Relaxed surfaces of Fe3NiAs8 (P2/m)

Miller indices refer to the conventional cell with roughly a = 5.2 Å, b = 3.0 Å, c = 11.9 Å, beta = 90.1°. A slab's termination, or an adsorbate's site, needn't be the most stable one. Unless it was free, the lattice is the bulk crystal's, which may come from another functional.

A (110) slab (24 As, 9 Fe and 3 Ni atoms, net moment 4 μB), relaxed in RPBE:
36
Lattice="6.0824 0 0 -0.0031 12.0406 0 0 0 20.3331" pbc="T T F"
As 5.106 8.228 7.149
As 2.08 0.863 7.188
As 5.12 2.129 7.244
As 2.11 6.884 7.165
Fe 6.038 0.078 7.731
Fe 2.989 2.96 7.734
Ni 6.028 6.081 7.68
As 3.836 5.197 7.792
Fe 2.973 8.954 7.752
As 0.819 3.821 7.886
As 0.809 9.872 7.922
As 3.875 11.226 7.889
As 0.702 0.86 9.756
As 3.723 2.124 9.765
As 0.721 6.887 9.762
As 3.764 8.209 9.774
Fe 1.552 3.029 10.147
Fe 4.598 0 10.167
Ni 4.597 6.02 10.167
Fe 1.559 9.011 10.186
As 5.429 3.831 10.559
As 2.39 5.153 10.571
As 5.47 9.916 10.568
As 2.409 11.18 10.577
As 5.319 0.814 12.444
As 2.301 2.168 12.411
As 2.292 8.219 12.447
As 5.357 6.843 12.541
Fe 0.138 3.086 12.581
Fe 0.122 9.08 12.599
Fe 3.155 11.962 12.602
Ni 3.165 5.959 12.653
As 4.074 9.911 13.089
As 1.031 11.177 13.146
As 4.087 3.811 13.184
As 1.001 5.156 13.168

A (110) slab with N added as an adsorbate (24 As, 9 Fe, 1 N and 3 Ni atoms, net moment 2 μB), relaxed in RPBE with the first 20 atoms held:
37
Lattice="6.0824 0 0 -0.0031 12.0406 0 0 0 20.3331" pbc="T T F"
As 2.08 0.863 5.938
As 2.11 6.884 5.915
As 5.106 8.228 5.899
As 5.12 2.129 5.994
Ni 6.028 6.081 6.43
Fe 6.038 0.078 6.481
Fe 2.989 2.96 6.484
As 3.836 5.197 6.542
Fe 2.973 8.954 6.502
As 0.819 3.821 6.636
As 3.875 11.226 6.639
As 0.809 9.872 6.672
As 0.702 0.86 8.506
As 3.723 2.124 8.515
As 0.721 6.887 8.512
As 3.764 8.209 8.524
Fe 4.598 0 8.917
Fe 1.552 3.029 8.897
Ni 4.597 6.02 8.917
Fe 1.559 9.011 8.936
As 5.43 3.837 9.307
As 2.397 5.156 9.315
As 5.477 9.908 9.306
As 2.405 11.197 9.362
As 5.265 0.958 11.091
As 2.329 2.314 11.128
As 2.292 8.16 11.092
Fe 0.115 3.133 11.326
As 5.343 6.797 11.269
Ni 3.146 5.959 11.42
Fe 0.093 9.056 11.371
Fe 3.177 12.02 11.404
As 3.961 9.881 11.816
As 0.991 5.169 11.972
As 4.098 3.869 12.061
N 0.714 10.272 12.279
As 1.099 12.008 12.597

A (110) slab with N added as an adsorbate (24 As, 9 Fe, 1 N and 3 Ni atoms, net moment 1.4 μB), relaxed in RPBE with the first 20 atoms held:
37
Lattice="6.0824 0 0 -0.0031 12.0406 0 0 0 20.3331" pbc="T T F"
As 2.08 0.863 5.938
As 2.11 6.884 5.915
As 5.106 8.228 5.899
As 5.12 2.129 5.994
Ni 6.028 6.081 6.43
Fe 6.038 0.078 6.481
Fe 2.989 2.96 6.484
As 3.836 5.197 6.542
Fe 2.973 8.954 6.502
As 0.819 3.821 6.636
As 3.875 11.226 6.639
As 0.809 9.872 6.672
As 0.702 0.86 8.506
As 3.723 2.124 8.515
As 0.721 6.887 8.512
As 3.764 8.209 8.524
Fe 4.598 0 8.917
Fe 1.552 3.029 8.897
Ni 4.597 6.02 8.917
Fe 1.559 9.011 8.936
As 5.44 3.812 9.32
As 2.387 5.166 9.33
As 5.463 9.909 9.319
As 2.411 11.175 9.316
As 5.308 0.829 11.142
As 2.2 2.121 11.096
As 5.297 6.916 11.234
As 2.245 8.258 11.194
Fe 0.113 3.09 11.356
Ni 3.131 6.028 11.411
Fe 0.079 9.123 11.351
Fe 3.132 11.992 11.354
As 4.049 9.929 11.875
As 1.001 11.189 11.889
As 3.942 3.95 12.124
As 0.894 5.342 12.177
N 5.731 3.887 12.86

A (110) slab with N added as an adsorbate (24 As, 9 Fe, 1 N and 3 Ni atoms, net moment 2.3 μB), relaxed in RPBE with the first 20 atoms held:
37
Lattice="6.0824 0 0 -0.0031 12.0406 0 0 0 20.3331" pbc="T T F"
As 2.08 0.863 5.938
As 2.11 6.884 5.915
As 5.106 8.228 5.899
As 5.12 2.129 5.994
Ni 6.028 6.081 6.43
Fe 6.038 0.078 6.481
Fe 2.989 2.96 6.484
As 3.836 5.197 6.542
Fe 2.973 8.954 6.502
As 0.819 3.821 6.636
As 3.875 11.226 6.639
As 0.809 9.872 6.672
As 0.702 0.86 8.506
As 3.723 2.124 8.515
As 0.721 6.887 8.512
As 3.764 8.209 8.524
Fe 4.598 0 8.917
Fe 1.552 3.029 8.897
Ni 4.597 6.02 8.917
Fe 1.559 9.011 8.936
As 5.456 3.834 9.299
As 2.377 5.156 9.325
As 5.472 9.916 9.329
As 2.406 11.172 9.347
As 2.35 2.189 11.066
As 5.374 6.877 11.204
As 2.269 8.233 11.177
Fe 0.234 3.15 11.311
As 5.263 0.654 11.379
Ni 3.188 5.983 11.365
Fe 0.096 9.097 11.353
Fe 3.086 11.922 11.386
As 4.06 9.877 11.893
As 1.024 5.223 11.975
As 1.059 11.115 12.079
As 3.949 3.717 12.239
N 5.36 2.325 12.497

A (110) slab with N added as an adsorbate (24 As, 9 Fe, 1 N and 3 Ni atoms, net moment 4.8 μB), relaxed in RPBE with the first 20 atoms held:
37
Lattice="6.0824 0 0 -0.0031 12.0406 0 0 0 20.3331" pbc="T T F"
As 2.08 0.863 5.938
As 2.11 6.884 5.915
As 5.106 8.228 5.899
As 5.12 2.129 5.994
Ni 6.028 6.081 6.43
Fe 6.038 0.078 6.481
Fe 2.989 2.96 6.484
As 3.836 5.197 6.542
Fe 2.973 8.954 6.502
As 0.819 3.821 6.636
As 3.875 11.226 6.639
As 0.809 9.872 6.672
As 0.702 0.86 8.506
As 3.723 2.124 8.515
As 0.721 6.887 8.512
As 3.764 8.209 8.524
Fe 4.598 0 8.917
Fe 1.552 3.029 8.897
Ni 4.597 6.02 8.917
Fe 1.559 9.011 8.936
As 5.437 3.825 9.316
As 2.393 5.144 9.318
As 5.48 9.92 9.276
As 2.405 11.16 9.392
As 5.127 1.061 10.968
As 2.251 2.241 11.186
As 2.183 8.018 11.174
Fe 0.062 3.053 11.331
As 5.3 6.763 11.294
Fe 0.095 8.994 11.264
Ni 3.117 5.876 11.445
Fe 3.165 12.029 11.381
As 0.934 5.099 11.974
As 4.352 10.16 12.047
As 4.039 3.802 12.095
As 1.521 10.611 12.426
N 2.844 9.165 12.568

A (110) slab (32 As, 12 Fe and 4 Ni atoms, net moment 1.1 μB), relaxed in r2SCAN:
48
Lattice="6.0011 0 0 -0.0199 11.9134 0 0 0 22.9404" pbc="T T F"
As 5.05 2.184 7.05
As 2.024 6.756 7.065
As 5.016 8.078 7.072
As 2.029 0.822 7.188
Fe 5.906 0.035 7.597
Fe 2.939 2.945 7.697
Ni 5.919 5.991 7.701
Fe 2.904 8.84 7.724
As 3.75 5.201 7.829
As 0.748 3.751 7.927
As 0.725 9.652 7.907
As 3.723 11.123 7.951
As 0.698 6.785 9.699
As 0.683 0.838 9.751
As 3.638 2.14 9.764
As 3.659 8.117 9.785
Ni 4.497 5.941 10.138
Fe 4.452 11.907 10.144
Fe 1.46 3.005 10.246
Fe 1.44 8.915 10.187
As 5.316 3.77 10.605
As 2.314 5.138 10.617
As 5.302 9.769 10.612
As 2.293 11.087 10.637
As 5.134 0.818 12.303
As 2.125 2.136 12.329
As 5.113 6.768 12.324
As 2.111 8.136 12.335
Fe 5.967 8.901 12.694
Fe 5.987 2.991 12.753
Ni 2.93 5.965 12.802
Fe 2.955 11.912 12.796
As 3.768 3.788 13.156
As 0.728 5.121 13.242
As 3.789 9.766 13.176
As 0.744 11.068 13.189
As 3.704 0.783 14.99
As 0.702 2.253 15.034
As 0.678 8.155 15.014
As 3.677 6.705 15.111
Fe 4.523 3.066 15.217
Ni 1.509 5.914 15.24
Fe 4.489 8.961 15.243
Fe 1.521 11.871 15.343
As 5.398 11.084 15.753
As 2.411 3.828 15.868
As 5.403 5.15 15.875
As 2.377 9.722 15.89

A (110) slab with C added as an adsorbate (32 As, 1 C, 12 Fe and 4 Ni atoms, net moment 3.1 μB), relaxed in r2SCAN with the first 24 atoms held:
49
Lattice="6.0011 0 0 -0.0199 11.9134 0 0 0 22.9404" pbc="T T F"
As 5.05 2.184 5.8
As 2.024 6.756 5.815
As 5.016 8.078 5.822
As 2.029 0.822 5.938
Fe 5.906 0.035 6.347
Fe 2.939 2.945 6.447
Ni 5.919 5.991 6.451
Fe 2.904 8.84 6.474
As 3.75 5.201 6.579
As 0.748 3.751 6.677
As 0.725 9.652 6.657
As 3.723 11.123 6.701
As 0.698 6.785 8.449
As 0.683 0.838 8.501
As 3.638 2.14 8.514
As 3.659 8.117 8.535
Ni 4.497 5.941 8.888
Fe 1.44 8.915 8.937
Fe 4.452 11.907 8.894
Fe 1.46 3.005 8.996
As 5.316 3.77 9.355
As 2.314 5.138 9.367
As 5.302 9.769 9.362
As 2.293 11.087 9.387
As 5.18 0.833 11.056
As 2.152 2.166 11.077
As 5.119 6.768 11.079
As 2.119 8.147 11.099
Fe 3.045 0.008 11.483
Fe -0.004 2.981 11.522
Fe 5.979 8.921 11.478
Ni 2.924 5.986 11.568
As 0.832 11.069 11.768
As 3.783 3.826 11.904
As 3.809 9.772 11.931
As 0.743 5.128 12.003
As 3.672 0.83 13.7
As 0.534 8.142 13.826
Fe 1.956 11.192 13.807
As 0.502 2.331 13.887
As 3.558 6.714 13.887
Fe 4.32 3.118 14.033
Ni 1.361 5.88 14.065
Fe 4.369 9.064 14.093
C 0.708 0.405 14.288
As 2.258 3.808 14.841
As 5.254 5.178 14.757
As 5.166 11.315 14.966
As 2.268 9.299 15.162

A (110) slab with C added as an adsorbate (32 As, 1 C, 12 Fe and 4 Ni atoms, net moment 2.4 μB), relaxed in r2SCAN with the first 24 atoms held:
49
Lattice="6.0011 0 0 -0.0199 11.9134 0 0 0 22.9404" pbc="T T F"
As 5.05 2.184 5.8
As 2.024 6.756 5.815
As 5.016 8.078 5.822
As 2.029 0.822 5.938
Fe 5.906 0.035 6.347
Fe 2.939 2.945 6.447
Ni 5.919 5.991 6.451
Fe 2.904 8.84 6.474
As 3.75 5.201 6.579
As 0.748 3.751 6.677
As 0.725 9.652 6.657
As 3.723 11.123 6.701
As 0.698 6.785 8.449
As 0.683 0.838 8.501
As 3.638 2.14 8.514
As 3.659 8.117 8.535
Ni 4.497 5.941 8.888
Fe 1.44 8.915 8.937
Fe 4.452 11.907 8.894
Fe 1.46 3.005 8.996
As 5.316 3.77 9.355
As 2.314 5.138 9.367
As 5.302 9.769 9.362
As 2.293 11.087 9.387
As 2.038 8.085 11.047
As 5.088 0.812 11.082
As 2.099 2.134 11.112
As 5.084 6.749 11.086
Fe 5.959 2.988 11.515
Fe 5.943 8.914 11.494
Ni 2.885 5.976 11.575
As 3.768 9.671 11.723
Fe 2.936 11.823 11.73
As 3.743 3.801 11.927
As 0.697 5.117 12.022
As 0.676 11.104 11.97
C 3.116 10.773 13.434
As 0.708 2.24 13.811
As 0.501 8.222 13.776
As 3.598 6.838 13.877
As 3.742 0.912 13.956
Fe 4.541 3.179 13.995
Ni 1.433 5.995 14
Fe 4.313 9.221 13.959
Fe 1.589 11.832 13.963
As 2.393 3.894 14.59
As 5.334 5.273 14.664
As 5.434 11.204 14.754
As 2.152 9.702 14.9

A (110) slab with C added as an adsorbate (32 As, 1 C, 12 Fe and 4 Ni atoms, net moment 4.3 μB), relaxed in r2SCAN with the first 24 atoms held:
49
Lattice="6.0011 0 0 -0.0199 11.9134 0 0 0 22.9404" pbc="T T F"
As 5.05 2.184 5.8
As 2.024 6.756 5.815
As 5.016 8.078 5.822
As 2.029 0.822 5.938
Fe 5.906 0.035 6.347
Fe 2.939 2.945 6.447
Ni 5.919 5.991 6.451
Fe 2.904 8.84 6.474
As 3.75 5.201 6.579
As 0.748 3.751 6.677
As 0.725 9.652 6.657
As 3.723 11.123 6.701
As 0.698 6.785 8.449
As 0.683 0.838 8.501
As 3.638 2.14 8.514
As 3.659 8.117 8.535
Ni 4.497 5.941 8.888
Fe 1.44 8.915 8.937
Fe 4.452 11.907 8.894
Fe 1.46 3.005 8.996
As 5.316 3.77 9.355
As 2.314 5.138 9.367
As 5.302 9.769 9.362
As 2.293 11.087 9.387
As 5.176 0.809 11.047
As 2.143 2.14 11.059
As 5.159 6.766 11.06
As 2.176 8.155 11.091
Fe 3.02 0.001 11.525
Fe 0.003 2.994 11.479
Ni 2.965 5.96 11.531
Fe 0.018 8.9 11.475
As 3.793 3.782 11.872
As 0.801 11.058 11.911
As 0.761 5.106 11.97
As 3.861 9.777 11.955
As 0.638 8.035 13.733
As 3.663 0.808 13.753
As 0.67 2.28 13.755
As 3.724 6.606 13.791
Fe 1.464 0.023 13.915
Fe 4.491 3.094 13.958
Ni 1.508 5.859 13.978
Fe 4.508 8.94 14.076
As 2.379 3.808 14.649
As 5.338 11.148 14.602
As 5.421 5.121 14.716
C 2.033 10.614 14.679
As 2.416 8.946 15.314

A (110) slab (32 As, 12 Fe and 4 Ni atoms, net moment 2.5 μB), relaxed in r2SCAN with the first 24 atoms held:
48
Lattice="6.0011 0 0 -0.0199 11.9134 0 0 0 22.9404" pbc="T T F"
As 5.05 2.184 5.8
As 2.024 6.756 5.815
As 5.016 8.078 5.822
As 2.029 0.822 5.938
Fe 5.906 0.035 6.347
Fe 2.939 2.945 6.447
Ni 5.919 5.991 6.451
Fe 2.904 8.84 6.474
As 3.75 5.201 6.579
As 0.748 3.751 6.677
As 0.725 9.652 6.657
As 3.723 11.123 6.701
As 0.698 6.785 8.449
As 0.683 0.838 8.501
As 3.638 2.14 8.514
As 3.659 8.117 8.535
Ni 4.497 5.941 8.888
Fe 1.44 8.915 8.937
Fe 4.452 11.907 8.894
Fe 1.46 3.005 8.996
As 5.316 3.77 9.355
As 2.314 5.138 9.367
As 5.302 9.769 9.362
As 2.293 11.087 9.387
As 5.178 0.83 11.046
As 2.16 2.152 11.075
As 5.14 6.77 11.074
As 2.142 8.144 11.083
Fe -0.009 8.907 11.446
Fe 3.037 0.008 11.505
Fe 0.019 2.995 11.488
Ni 2.958 5.969 11.55
As 3.809 3.796 11.899
As 3.83 9.782 11.921
As 0.801 11.061 11.856
As 0.762 5.125 11.991
As 0.754 8.183 13.74
As 3.775 0.73 13.761
As 0.729 2.281 13.779
As 3.712 6.685 13.857
Fe 1.524 11.845 13.934
Fe 4.534 3.061 13.973
Ni 1.536 5.918 13.994
Fe 4.54 8.99 13.984
As 2.423 3.837 14.669
As 5.434 5.151 14.661
As 2.397 9.698 14.755
As 5.401 11.102 14.766

A (110) slab with O added as an adsorbate (32 As, 12 Fe, 4 Ni and 1 O atoms, net moment 1.4 μB), relaxed in r2SCAN with the first 24 atoms held:
49
Lattice="6.0011 0 0 -0.0199 11.9134 0 0 0 22.9404" pbc="T T F"
As 5.05 2.184 5.8
As 2.024 6.756 5.815
As 5.016 8.078 5.822
As 2.029 0.822 5.938
Fe 5.906 0.035 6.347
Fe 2.939 2.945 6.447
Ni 5.919 5.991 6.451
Fe 2.904 8.84 6.474
As 3.75 5.201 6.579
As 0.748 3.751 6.677
As 0.725 9.652 6.657
As 3.723 11.123 6.701
As 0.698 6.785 8.449
As 0.683 0.838 8.501
As 3.638 2.14 8.514
As 3.659 8.117 8.535
Ni 4.497 5.941 8.888
Fe 1.44 8.915 8.937
Fe 4.452 11.907 8.894
Fe 1.46 3.005 8.996
As 5.316 3.77 9.355
As 2.314 5.138 9.367
As 5.302 9.769 9.362
As 2.293 11.087 9.387
As 5.139 0.81 11.048
As 2.129 2.139 11.078
As 5.109 6.763 11.077
As 2.117 8.133 11.059
Fe 5.986 2.994 11.489
Fe 5.954 8.904 11.473
Fe 2.971 0.002 11.599
Ni 2.928 5.961 11.551
As 3.778 3.79 11.907
As 0.755 11.087 11.927
As 0.731 5.117 11.974
As 3.754 9.744 11.989
As 0.731 2.27 13.722
As 0.699 8.094 13.683
As 3.662 0.829 13.759
As 3.707 6.683 13.882
Fe 4.54 3.063 13.969
Ni 1.533 5.891 13.972
Fe 4.533 8.862 14.096
Fe 1.481 11.87 14.176
As 2.425 9.643 14.484
As 5.257 11.027 14.503
As 2.422 3.821 14.637
As 5.434 5.125 14.638
O 0.385 11.702 15.665

A (110) slab with O added as an adsorbate (32 As, 12 Fe, 4 Ni and 1 O atoms, net moment 2.2 μB), relaxed in r2SCAN with the first 24 atoms held:
49
Lattice="6.0011 0 0 -0.0199 11.9134 0 0 0 22.9404" pbc="T T F"
As 5.05 2.184 5.8
As 2.024 6.756 5.815
As 5.016 8.078 5.822
As 2.029 0.822 5.938
Fe 5.906 0.035 6.347
Fe 2.939 2.945 6.447
Ni 5.919 5.991 6.451
Fe 2.904 8.84 6.474
As 3.75 5.201 6.579
As 0.748 3.751 6.677
As 0.725 9.652 6.657
As 3.723 11.123 6.701
As 0.698 6.785 8.449
As 0.683 0.838 8.501
As 3.638 2.14 8.514
As 3.659 8.117 8.535
Ni 4.497 5.941 8.888
Fe 1.44 8.915 8.937
Fe 4.452 11.907 8.894
Fe 1.46 3.005 8.996
As 5.316 3.77 9.355
As 2.314 5.138 9.367
As 5.302 9.769 9.362
As 2.293 11.087 9.387
As 5.227 0.814 11.072
As 2.16 2.15 11.074
As 5.141 6.761 11.062
As 2.137 8.139 11.073
Fe 0.026 2.996 11.52
Ni 2.952 5.972 11.537
Fe -0.01 8.91 11.509
Fe 3.032 11.903 11.481
As 3.802 3.805 11.872
As 3.821 9.761 11.855
As 0.853 11.048 11.914
As 0.767 5.139 11.981
As 3.872 0.827 13.577
As 0.558 8.126 13.728
As 3.561 6.662 13.836
As 0.593 2.586 13.899
Fe 4.347 3.167 14.017
Ni 1.369 5.928 14.041
Fe 4.346 8.966 13.987
Fe 1.874 11.563 14.051
O 0.859 1.006 14.635
As 5.278 5.234 14.812
As 2.317 3.954 14.918
As 2.266 9.415 15.158
As 4.252 11.045 15.252

A (110) slab (32 As, 12 Fe and 4 Ni atoms, net moment 1.9 μB), relaxed in r2SCAN with the first 24 atoms held:
48
Lattice="6.0011 0 0 -0.0199 11.9134 0 0 0 22.9404" pbc="T T F"
As 5.05 2.184 5.8
As 2.024 6.756 5.815
As 5.016 8.078 5.822
As 2.029 0.822 5.938
Fe 5.906 0.035 6.347
Fe 2.939 2.945 6.447
Ni 5.919 5.991 6.451
Fe 2.904 8.84 6.474
As 3.75 5.201 6.579
As 0.748 3.751 6.677
As 0.725 9.652 6.657
As 3.723 11.123 6.701
As 0.698 6.785 8.449
As 0.683 0.838 8.501
As 3.638 2.14 8.514
As 3.659 8.117 8.535
Ni 4.497 5.941 8.888
Fe 1.44 8.915 8.937
Fe 4.452 11.907 8.894
Fe 1.46 3.005 8.996
As 5.316 3.77 9.355
As 2.314 5.138 9.367
As 5.302 9.769 9.362
As 2.293 11.087 9.387
As 5.224 0.801 11.035
As 2.168 2.142 11.049
As 5.133 6.756 11.078
As 2.127 8.138 11.084
Fe 0.03 2.978 11.492
Fe 5.979 8.906 11.515
Fe 3.036 11.904 11.453
Ni 2.945 5.966 11.556
As 3.816 3.794 11.889
As 3.809 9.768 11.864
As 0.755 5.106 11.988
As 0.83 11.063 11.965
As 3.807 0.865 13.532
As 0.524 8.107 13.728
As 0.714 2.24 13.809
As 3.592 6.672 13.876
Fe 4.517 3.091 13.97
Ni 1.423 5.901 14.01
Fe 4.304 9.008 14.025
Fe 1.729 11.812 14.036
As 2.381 3.826 14.676
As 5.343 5.17 14.699
As 2.109 9.593 15.038
As 4.137 11.147 15.245
